Relaxed point defects in Ba2ScInTe5 (Cmc21)

Each is one defect in a periodic cell, named by the atoms that it adds and removes. Nearby atoms may have rearranged, and its site needn't be the most stable one. Unless it was free, the lattice is the bulk crystal's, which may come from another functional.

In in place of one Sc atom (Ba12In7Sc5Te30, charge -1, atomic moments summing to 0.6 μB), loosely relaxed in r2SCAN+rVV10:
54
Lattice="-6.7121 -10.0275 0 6.7121 -10.0275 0 0 0 14.1004" pbc="T T T"
Te 0.003 -14.217 0.426
Te -2.235 -4.187 0.433
Te 2.243 -4.188 0.43
Te -2.234 -11.093 1.817
Te 2.252 -11.097 1.814
Te 0.008 -1.071 1.799
Sc -2.236 -14.26 2.321
Sc 2.242 -14.258 2.323
Sc 0.006 -4.227 2.313
Te -4.505 -7.061 2.591
Te -0.002 -7.059 2.57
Te 4.496 -7.061 2.59
In -4.48 -11.173 3.485
In 0.008 -11.166 3.486
In 4.493 -11.176 3.485
Te 0.001 -13.885 4.396
Te -2.228 -3.87 4.385
Te 2.233 -3.869 4.383
Ba -2.235 -7.374 5.231
Ba 2.231 -7.366 5.231
Ba -0.003 -17.349 5.353
Te -4.485 -9.946 5.911
Te 0.004 -9.945 5.915
Te 4.485 -9.945 5.91
Ba -2.251 -12.422 7.053
Ba 2.259 -12.422 7.053
Ba 0.004 -2.438 7.064
Te -2.332 -15.844 7.47
Te 2.335 -15.847 7.471
Te 0.001 -5.858 7.463
Te 0.002 -19.202 8.855
Te -2.238 -8.982 8.881
Te 2.246 -8.974 8.881
In 0.003 -15.623 9.378
Sc -2.191 -5.851 9.394
Sc 2.195 -5.846 9.394
Te -4.467 -13.026 9.635
Te 4.478 -13.033 9.633
Te 0.003 -12.728 9.63
In 0.002 -8.963 10.542
In -4.514 -8.834 10.52
In 4.518 -8.832 10.524
Te -2.334 -16.198 11.499
Te 2.337 -16.2 11.497
Te 0.003 -6.201 11.468
Ba 0.004 -2.672 12.248
Ba -2.241 -12.683 12.275
Ba 2.25 -12.685 12.275
Te -4.48 -10.116 12.946
Te 4.473 -10.118 12.948
Te -0.001 -10.12 13.013
Ba -0.004 -17.648 14.062
Ba -2.245 -7.632 14.088
Ba 2.241 -7.635 14.088
